Relaxed surfaces of Co21Sn2B6 (Fm-3m)

Miller indices refer to the conventional cell with roughly a = 10.6 Å. A slab's termination, or an adsorbate's site, needn't be the most stable one. Unless it was free, the lattice is the bulk crystal's, which may come from another functional.

A (100) slab with B10Co19Sn6 beyond the crystal's formula (B28Co82Sn12, net moment 103.3 μB), relaxed in r2SCAN:
122
Lattice="7.4342 0 0 0 14.8684 0 0 0 25.2926" pbc="T T F"
Sn 0 3.652 7.313
Sn 3.717 0.143 7.428
Sn 0 11.145 7.35
Sn 3.717 7.01 7.645
B 0 0.037 7.808
B 0 7.435 7.784
B 3.717 11.127 8.012
Co 1.357 1.376 8.2
Co 6.078 1.376 8.2
Co 1.356 8.752 8.226
Co 6.078 8.752 8.226
Co 1.342 13.544 8.217
Co 6.093 13.544 8.217
Co 1.306 6.08 8.277
Co 6.128 6.08 8.277
Co 2.033 3.76 8.778
Co 5.401 3.76 8.778
Co 3.717 9.35 8.791
Co 2.001 11.137 8.827
Co 5.433 11.137 8.827
Co 3.717 12.888 8.791
Co 3.717 2.166 8.964
B 3.717 4.308 9.7
Co 0 0.037 9.897
Co 0 7.483 9.922
Co 2.531 0.004 10.018
Co 4.903 0.004 10.018
B 1.948 1.981 10.021
B 5.486 1.981 10.021
Co 0 2.585 9.991
Co 0 4.946 10.018
B 2.153 5.377 9.996
B 5.282 5.377 9.996
B 2.028 9.451 10.021
B 5.406 9.451 10.021
Co 0 9.976 10.021
Co 0 12.352 10.004
B 2.034 12.846 10.008
B 5.4 12.846 10.008
Co 2.506 7.424 10.058
Co 4.928 7.424 10.058
Co 2.086 3.698 11.19
Co 5.349 3.698 11.19
Co 3.717 9.443 11.205
Co 2.015 11.146 11.212
Co 5.419 11.146 11.212
Co 3.717 12.836 11.193
Co 3.717 1.956 11.272
Co 3.717 5.482 11.279
Co 1.257 1.257 11.814
Co 6.177 1.257 11.814
Co 1.277 6.171 11.78
Co 6.157 6.171 11.78
Co 1.255 8.705 11.809
Co 6.179 8.705 11.809
Co 1.262 13.616 11.801
Co 6.172 13.616 11.801
B 3.717 3.751 12.448
B 3.717 11.153 12.376
Sn 0 3.668 12.573
Sn 0 11.212 12.624
Sn 3.717 7.483 12.72
Sn 3.717 14.808 12.669
B 0 7.4 12.844
B 0 -0.001 12.917
Co 2.462 2.447 13.483
Co 4.972 2.447 13.483
Co 2.44 4.981 13.513
Co 4.994 4.981 13.513
Co 2.46 9.894 13.479
Co 4.975 9.894 13.479
Co 2.455 12.403 13.492
Co 4.979 12.403 13.492
Co 0 5.669 14.014
Co 0 9.195 14.021
Co 1.702 0.005 14.081
Co 5.733 0.005 14.081
Co 0 1.708 14.088
Co 1.632 7.453 14.102
Co 5.803 7.453 14.102
Co 0 13.184 14.1
Co 1.211 3.728 15.235
Co 6.223 3.728 15.235
Co 3.717 1.175 15.271
B 1.689 1.7 15.272
B 5.745 1.7 15.272
B 1.565 5.774 15.297
B 5.87 5.774 15.297
Co 3.717 6.206 15.274
Co 3.717 8.566 15.302
B 1.769 9.171 15.271
B 5.665 9.171 15.271
Co 1.186 11.147 15.274
Co 6.249 11.147 15.274
B 1.683 13.173 15.285
B 5.751 13.173 15.285
Co 3.717 13.667 15.289
Co 3.717 3.668 15.371
Co 3.717 11.115 15.395
B 0 6.844 15.593
Co 0 8.986 16.328
Co 1.716 0.014 16.466
Co 5.718 0.014 16.466
Co 0 1.801 16.502
Co 1.684 7.391 16.515
Co 5.75 7.391 16.515
Co 0 13.131 16.501
Co 2.411 5.071 17.015
Co 5.024 5.071 17.015
Co 2.361 2.399 17.067
Co 5.073 2.399 17.067
Co 2.361 9.775 17.092
Co 5.074 9.775 17.092
Co 2.376 12.476 17.075
Co 5.059 12.476 17.075
B 0 0.025 17.281
B 3.717 3.717 17.508
B 3.717 11.114 17.484
Sn 0 4.141 17.648
Sn 3.717 0.006 17.942
Sn 0 11.009 17.864
Sn 3.717 7.499 17.979

A (100) slab with B2Co2Sn4 beyond the crystal's formula (B26Co86Sn12, net moment 111.5 μB), relaxed in r2SCAN:
124
Lattice="7.4342 0 0 0 14.8684 0 0 0 26.4667" pbc="T T F"
Co 1.246 13.649 7.41
Sn 0.112 11.154 7.783
Sn 3.703 0.033 7.857
Sn 3.713 7.344 7.903
Sn 7.419 3.712 7.96
B 3.702 3.714 8.367
B 7.42 14.819 8.541
B -0.001 7.501 8.608
Co 2.362 2.38 8.797
Co 5.038 2.374 8.78
Co 2.357 5.049 8.787
Co 5.056 5.041 8.783
Co 2.475 9.883 8.905
Co 4.985 9.901 8.872
Co 2.552 12.361 8.855
Co 4.993 12.411 8.908
Co 7.417 1.683 9.423
Co 7.427 5.748 9.416
Co 5.7 7.45 9.403
Co 1.731 7.452 9.404
Co 0.001 9.24 9.383
Co 7.433 13.084 9.423
Co 1.729 14.858 9.44
Co 5.683 14.859 9.397
Co 3.712 3.71 10.472
Co 3.705 1.168 10.6
B 1.686 1.689 10.603
B 5.717 1.688 10.587
Co 1.184 3.719 10.588
Co 6.241 3.712 10.587
B 5.722 5.737 10.581
B 1.694 5.754 10.584
Co 3.711 6.254 10.59
Co 3.718 8.649 10.569
B 1.614 9.067 10.626
B 5.81 9.076 10.622
Co 3.745 11.137 10.579
Co 1.224 11.151 10.603
Co 6.232 11.164 10.587
B 1.647 13.212 10.648
B 5.811 13.252 10.64
Co 3.723 13.647 10.6
Co 1.716 0.007 11.831
Co 5.726 0.016 11.823
Co 7.427 1.688 11.795
Co 7.426 5.729 11.794
Co 1.701 7.423 11.811
Co 5.725 7.424 11.802
Co 7.428 9.149 11.824
Co 0.007 13.166 11.833
Co 2.455 2.457 12.388
Co 4.97 2.455 12.385
Co 2.446 4.971 12.374
Co 4.973 4.967 12.375
Co 2.466 9.887 12.381
Co 4.978 9.892 12.386
Co 2.477 12.417 12.407
Co 4.978 12.424 12.403
B 7.429 7.447 12.947
B 0.006 14.86 12.98
Sn 7.428 3.705 13.209
Sn 3.713 7.428 13.222
Sn 0.004 11.158 13.244
Sn 3.723 0.012 13.258
B 3.711 3.725 13.487
B 3.722 11.138 13.519
Co 1.262 1.261 14.079
Co 6.181 1.262 14.082
Co 1.24 6.168 14.06
Co 6.173 6.161 14.064
Co 1.251 8.699 14.086
Co 6.174 8.694 14.08
Co 1.271 13.615 14.092
Co 6.179 13.619 14.092
Co 2.001 3.71 14.636
Co 5.425 3.701 14.644
Co 3.711 5.42 14.634
Co 3.723 9.436 14.643
Co 3.725 2.029 14.672
Co 2.016 11.163 14.656
Co 5.426 11.162 14.664
Co 3.726 12.857 14.672
B 5.34 5.333 15.826
B 2.07 5.373 15.819
B 2.103 9.518 15.841
B 5.342 9.509 15.845
Co 4.91 0.005 15.88
B 2.031 2.028 15.864
B 5.434 2.029 15.88
Co 0.013 2.549 15.867
Co 7.429 4.938 15.867
Co 2.493 7.434 15.863
Co 4.919 7.421 15.88
Co 7.406 7.449 15.888
Co -0.001 9.937 15.897
Co 0.006 12.331 15.877
B 2.023 12.831 15.883
B 5.429 12.848 15.886
Co 2.533 14.867 15.878
Co 0.005 0.007 15.995
Co 3.735 2.034 17.043
Co 1.988 3.728 17.027
Co 3.718 5.501 17.044
Co 5.468 3.727 17.07
Co 3.716 9.345 17.084
Co 1.986 11.133 17.063
Co 5.452 11.136 17.064
Co 3.724 12.837 17.051
Co 1.165 6.224 17.611
Co 6.158 6.175 17.559
Co 1.242 8.702 17.562
Co 6.166 8.685 17.594
Co 1.355 1.337 17.67
Co 6.113 1.343 17.686
Co 1.36 13.536 17.679
Co 6.095 13.544 17.684
B 3.731 3.766 17.926
B 3.718 11.084 17.859
B 0.015 0.003 18.099
Sn 3.732 0.005 18.507
Sn 0.014 3.684 18.61
Sn 0.004 11.241 18.563
Sn 3.606 7.431 18.684
Co 2.471 4.937 19.057

A (100) slab with B8Co19Sn6 beyond the crystal's formula (B26Co82Sn12, net moment 103.2 μB), relaxed in r2SCAN:
120
Lattice="10.5135 0 0 0 10.5135 0 0 0 25.2926" pbc="T T F"
Sn 2.46 2.483 7.342
Sn 7.973 2.559 7.306
Sn 2.46 8.031 7.342
Sn 7.973 7.954 7.306
B 10.493 0 7.808
B 5.273 0 8.029
B -0.001 5.257 8.027
Co 1.862 0 8.244
Co 8.604 0 8.228
Co 10.472 1.887 8.225
Co 7.089 5.257 8.237
Co 10.472 8.627 8.225
Co 5.383 3.421 8.351
Co 5.383 7.093 8.351
Co 4.042 1.235 8.796
Co 6.502 1.226 8.833
Co 1.202 4.03 8.844
Co 9.275 4.04 8.847
Co 1.202 6.483 8.844
Co 9.275 6.473 8.847
Co 4.042 9.279 8.796
Co 6.502 9.287 8.833
Co 10.497 0 9.924
Co 3.505 3.544 9.88
Co 5.305 5.257 9.903
Co 3.505 6.969 9.88
B 2.916 0 9.991
B 7.645 0 10.029
Co 1.807 1.784 10.014
Co 8.73 1.798 10.023
B 0.023 2.861 10.026
Co 7.034 3.454 10.033
B 2.314 5.257 10.008
B 8.116 5.257 10.037
Co 7.034 7.06 10.033
B 0.023 7.653 10.026
Co 1.807 8.73 10.014
Co 8.73 8.716 10.023
B 5.239 2.301 10.05
B 5.239 8.213 10.05
Co 4.041 1.2 11.226
Co 6.462 1.199 11.238
Co 1.218 4.045 11.229
Co 9.314 4.051 11.228
Co 1.218 6.468 11.229
Co 9.314 6.462 11.228
Co 4.041 9.313 11.226
Co 6.462 9.315 11.238
Co 1.789 0 11.79
Co 8.738 0 11.812
Co 0.005 1.785 11.812
Co 5.235 3.482 11.79
Co 3.472 5.257 11.78
Co 7.018 5.257 11.814
Co 5.235 7.032 11.79
Co 0.005 8.729 11.812
B 5.247 0 12.387
B 0.021 5.257 12.365
Sn 2.628 2.622 12.646
Sn 7.885 2.629 12.646
Sn 2.628 7.891 12.646
Sn 7.885 7.884 12.646
B 0.01 0 12.905
B 5.236 5.257 12.928
Co 3.468 0 13.502
Co 7.033 0 13.481
Co 5.252 1.785 13.48
Co 0.022 3.482 13.502
Co 1.785 5.257 13.513
Co 8.752 5.257 13.479
Co 0.022 7.032 13.502
Co 5.252 8.729 13.48
Co 1.216 1.2 14.067
Co 9.308 1.199 14.055
Co 4.039 4.045 14.063
Co 6.457 4.051 14.064
Co 4.039 6.468 14.063
Co 6.457 6.462 14.064
Co 1.216 9.313 14.067
Co 9.308 9.315 14.055
B 0.018 2.301 15.242
B 0.018 8.213 15.242
B 2.341 0 15.302
B 8.125 0 15.263
Co 3.449 1.784 15.278
Co 7.04 1.798 15.269
B 5.234 2.861 15.266
Co 8.736 3.454 15.26
B 2.943 5.257 15.284
B 7.654 5.257 15.255
Co 8.736 7.06 15.26
B 5.234 7.653 15.266
Co 3.449 8.73 15.278
Co 7.04 8.716 15.269
Co 5.273 0 15.369
Co 1.752 3.544 15.413
Co 10.465 5.257 15.39
Co 1.752 6.969 15.413
Co 4.055 4.03 16.449
Co 6.496 4.04 16.445
Co 4.055 6.483 16.449
Co 6.496 6.473 16.445
Co 1.215 1.235 16.497
Co 9.268 1.226 16.46
Co 1.215 9.279 16.497
Co 9.268 9.287 16.46
Co 10.387 3.421 16.941
Co 10.387 7.093 16.941
Co 3.395 0 17.048
Co 7.166 0 17.064
Co 5.298 1.887 17.068
Co 8.682 5.257 17.055
Co 5.298 8.627 17.068
B 10.497 0 17.263
B 5.257 5.257 17.266
B 5.277 0 17.484
Sn 2.797 2.483 17.951
Sn 7.797 2.559 17.986
Sn 2.797 8.031 17.951
Sn 7.797 7.954 17.986

A (100) slab with B2Co23Sn6 beyond the crystal's formula (B20Co86Sn12, net moment 121.8 μB), relaxed in r2SCAN:
118
Lattice="7.4342 0 0 0 14.8684 0 0 0 27.6449" pbc="T T F"
Co 0 7.444 7.938
Sn 0 3.75 8.528
Sn 3.717 7.445 8.528
Sn 0 11.107 8.521
Sn 3.717 14.857 8.556
Co 1.278 6.167 9.41
Co 6.156 6.167 9.41
Co 1.279 8.708 9.416
Co 6.155 8.708 9.416
Co 1.281 1.287 9.451
Co 6.153 1.287 9.451
Co 1.281 13.574 9.458
Co 6.153 13.574 9.458
Co 3.717 2.089 9.982
Co 2.079 3.724 9.986
Co 5.356 3.724 9.986
Co 3.717 5.36 9.989
Co 3.717 9.524 10.002
Co 2.064 11.144 9.997
Co 5.37 11.144 9.997
Co 3.717 12.763 9.994
Co 0 0 11.009
Co 0 7.434 11.102
B 2.027 2.031 11.227
B 5.407 2.031 11.227
Co 0 2.55 11.205
Co 0 4.925 11.172
B 2.029 5.412 11.229
B 5.405 5.412 11.229
Co 2.522 7.437 11.186
Co 4.912 7.437 11.186
B 2.029 9.46 11.238
B 5.406 9.46 11.238
Co 0 9.945 11.183
Co 0 12.32 11.215
B 2.029 12.832 11.237
B 5.405 12.832 11.237
Co 2.535 14.865 11.203
Co 4.899 14.865 11.203
Co 3.717 2.009 12.373
Co 2.001 3.719 12.379
Co 5.434 3.719 12.379
Co 3.717 5.425 12.379
Co 3.717 9.44 12.395
Co 2.007 11.148 12.393
Co 5.427 11.148 12.393
Co 3.717 12.864 12.39
Co 1.247 1.251 12.975
Co 6.188 1.251 12.975
Co 1.251 6.188 12.994
Co 6.183 6.188 12.994
Co 1.254 8.684 13.003
Co 6.18 8.684 13.003
Co 1.249 13.614 12.983
Co 6.185 13.614 12.983
B 3.717 3.718 13.517
B 3.717 11.151 13.538
Sn 3.717 0.009 13.82
Sn 0 3.725 13.825
Sn 3.717 7.426 13.82
Sn 0 11.143 13.825
B 0 0 14.107
B 0 7.433 14.128
Co 2.463 2.467 14.642
Co 4.971 2.467 14.642
Co 2.466 4.964 14.651
Co 4.968 4.964 14.651
Co 2.471 9.9 14.67
Co 4.964 9.9 14.67
Co 2.468 12.406 14.662
Co 4.966 12.406 14.662
Co 0 1.711 15.25
Co 1.71 0.003 15.252
Co 5.724 0.003 15.252
Co 0 5.727 15.266
Co 1.716 7.432 15.266
Co 5.718 7.432 15.266
Co 0 9.143 15.272
Co 0 13.156 15.255
B 1.689 1.691 16.407
B 5.746 1.691 16.407
B 1.688 5.739 16.416
B 5.746 5.739 16.416
Co 3.717 8.602 16.44
B 1.69 9.121 16.418
B 5.744 9.121 16.418
Co 1.182 11.155 16.442
Co 6.252 11.155 16.442
B 1.688 13.187 16.408
B 5.746 13.187 16.408
Co 3.717 13.699 16.43
Co 3.717 1.206 16.462
Co 1.195 3.714 16.459
Co 3.717 3.717 16.543
Co 6.239 3.714 16.459
Co 3.717 6.227 16.473
Co 3.717 11.151 16.636
Co 1.653 0.007 17.648
Co 5.781 0.007 17.648
Co 0 1.627 17.643
Co 0 5.791 17.656
Co 1.639 7.427 17.659
Co 5.796 7.427 17.659
Co 0 9.062 17.663
Co 0 13.256 17.651
Co 2.438 2.444 18.228
Co 4.997 2.444 18.228
Co 2.439 4.985 18.235
Co 4.995 4.985 18.235
Co 2.436 9.864 18.194
Co 4.999 9.864 18.194
Co 2.436 12.445 18.187
Co 4.998 12.445 18.187
Sn 3.717 0.045 19.124
Sn 0 3.706 19.117
Sn 3.717 7.401 19.117
Sn 0 11.162 19.089
Co 3.717 3.708 19.707

A (100) slab with B2Co19Sn6 beyond the crystal's formula (B20Co82Sn12, net moment 115.2 μB), relaxed in r2SCAN:
114
Lattice="7.4342 0 0 0 14.8684 0 0 0 24.7935" pbc="T T F"
Sn 0 11.135 7.046
Sn 3.717 7.386 7.187
Sn 3.717 14.839 7.233
Sn 0 2.342 7.714
Co 2.54 2.387 8.049
Co 4.894 2.387 8.049
Co 2.411 9.802 8.043
Co 5.023 9.802 8.043
Co 2.41 12.495 8.034
Co 5.025 12.495 8.034
Co 2.459 4.918 8.114
Co 4.975 4.918 8.114
Co 0 5.471 8.528
Co 1.51 7.352 8.543
Co 5.924 7.352 8.543
Co 0 9.099 8.545
Co 0 13.173 8.518
Co 1.439 0.12 8.563
Co 5.996 0.12 8.563
Co 3.717 11.142 9.637
Co 3.717 3.638 9.725
Co 3.717 8.62 9.744
Co 1.22 11.139 9.716
Co 6.215 11.139 9.716
Co 3.717 1.157 9.817
B 1.768 1.737 9.83
B 5.666 1.737 9.83
Co 1.229 3.75 9.793
Co 6.205 3.75 9.793
Co 3.717 6.18 9.77
B 1.646 9.066 9.809
B 5.788 9.066 9.809
B 1.642 13.227 9.784
B 5.793 13.227 9.784
Co 3.717 13.649 9.752
B 1.648 5.784 9.857
B 5.786 5.784 9.857
Co 0 1.656 10.748
Co 0 13.185 10.933
Co 1.745 0.007 10.956
Co 5.689 0.007 10.956
Co 0 5.739 10.988
Co 1.725 7.433 10.984
Co 5.709 7.433 10.984
Co 0 9.127 10.967
Co 2.472 9.898 11.536
Co 4.962 9.898 11.536
Co 2.47 12.395 11.521
Co 4.964 12.395 11.521
Co 2.484 2.468 11.617
Co 4.95 2.468 11.617
Co 2.468 4.959 11.586
Co 4.966 4.959 11.586
B 0 0.012 12.033
B 0 7.437 12.107
Sn 0 3.654 12.328
Sn 3.717 7.423 12.441
Sn 0 11.163 12.352
Sn 3.717 0.063 12.466
B 3.717 11.148 12.686
B 3.717 3.706 12.761
Co 1.233 1.249 13.177
Co 6.202 1.249 13.177
Co 1.249 13.627 13.207
Co 6.185 13.627 13.207
Co 1.247 6.191 13.272
Co 6.187 6.191 13.272
Co 1.245 8.687 13.257
Co 6.189 8.687 13.257
Co 1.972 3.71 13.838
Co 5.462 3.71 13.838
Co 3.717 9.458 13.826
Co 1.992 11.152 13.81
Co 5.442 11.152 13.81
Co 3.717 12.846 13.805
Co 3.717 5.401 13.861
Co 3.717 2.061 14.046
B 2.069 12.802 14.936
B 5.365 12.802 14.936
B 1.949 1.98 14.964
B 5.485 1.98 14.964
Co 0 2.56 14.976
Co 0 4.937 15.041
B 2.076 5.359 15.01
B 5.359 5.359 15.01
B 2.071 9.52 14.984
B 5.363 9.52 14.984
Co 0 9.965 15.049
Co 0 12.406 15.024
Co 2.488 14.836 15
Co 4.946 14.836 15
Co 0 0.079 15.068
Co 2.497 7.446 15.078
Co 4.937 7.446 15.078
Co 0 7.443 15.156
Co 2.278 3.597 16.23
Co 5.156 3.597 16.23
Co 3.717 9.486 16.249
Co 3.717 5.412 16.276
Co 2.207 11.234 16.25
Co 5.227 11.234 16.25
Co 3.717 13.115 16.265
Co 1.177 1.331 16.745
Co 6.257 1.331 16.745
Co 1.258 13.668 16.68
Co 6.177 13.668 16.68
Co 1.307 6.09 16.759
Co 6.127 6.09 16.759
Co 1.306 8.783 16.751
Co 6.128 8.783 16.751
Sn 3.717 1.375 17.079
Sn 0 3.747 17.561
Sn 0 11.2 17.607
Sn 3.717 7.451 17.748
